Relaxed surfaces of NiSi (Pm-3m)

Miller indices refer to the conventional cell with roughly a = 2.8 Å. A slab's termination, or an adsorbate's site, needn't be the most stable one. Unless it was free, the lattice is the bulk crystal's, which may come from another functional.

A (211) slab with H2O added as an adsorbate (H2Ni16OSi16), relaxed in r2SCAN with the first 16 atoms held:
35
Lattice="3.9592 4.849 0 -3.9592 4.849 0 0 0 21.9804" pbc="T T F"
Si 0 4.288 5.8
Si 0 9.137 5.8
Ni 0 1.864 6.108
Ni 0 6.713 6.108
Si -1.98 2.843 6.663
Si 1.98 2.843 6.663
Ni -1.98 5.211 6.932
Ni 1.98 5.211 6.932
Si 0 0.866 8.138
Si 0 5.715 8.138
Ni 0 3.326 8.244
Ni 0 8.175 8.244
Si -1.98 4.225 9.095
Si 1.98 4.225 9.095
Ni -1.98 6.674 9.06
Ni 1.98 6.674 9.06
Si 0 2.234 10.385
Ni 0 4.638 10.426
Si 0 7.085 10.393
Ni 0 9.481 10.429
Ni -1.974 3.136 11.236
Ni 1.974 3.136 11.236
Si -1.978 5.599 11.343
Si 1.978 5.599 11.343
Ni 0 1.248 12.55
Ni 0 6.093 12.565
Si 0 3.613 12.83
Si 0 8.46 12.83
Ni -1.98 4.596 13.372
Ni 1.98 4.596 13.372
Si -1.979 7.018 13.687
Si 1.979 7.018 13.687
H -3.202 4.835 16.23
H 3.202 4.835 16.23
O 0 9.097 16.324

A (211) slab with H2O added as an adsorbate (H2Ni16OSi16), relaxed in r2SCAN with the first 16 atoms held:
35
Lattice="3.9592 4.849 0 -3.9592 4.849 0 0 0 21.9804" pbc="T T F"
Si 0 4.288 5.8
Si 0 9.137 5.8
Ni 0 1.864 6.108
Ni 0 6.713 6.108
Si -1.98 2.843 6.663
Si 1.98 2.843 6.663
Ni -1.98 5.211 6.932
Ni 1.98 5.211 6.932
Si 0 0.866 8.138
Si 0 5.715 8.138
Ni 0 3.326 8.244
Ni 0 8.175 8.244
Si -1.98 4.225 9.095
Si 1.98 4.225 9.095
Ni -1.98 6.674 9.06
Ni 1.98 6.674 9.06
Si -0.003 2.261 10.363
Ni -0.02 4.668 10.41
Si 0.003 7.107 10.389
Ni 0.016 9.498 10.423
Ni 1.968 3.136 11.233
Ni -1.963 3.164 11.296
Si 1.973 5.612 11.327
Si -1.979 5.583 11.411
Ni -0.005 1.327 12.52
Ni -0.004 6.117 12.565
Si -0.031 3.69 12.838
Si 0.012 8.518 12.753
Ni 1.99 4.633 13.352
Ni -2.012 4.668 13.513
Si 1.978 7.016 13.672
Si -1.968 7.115 13.651
O -2.421 4.687 15.772
H -3.263 5.158 15.81
H -2.641 3.763 15.956
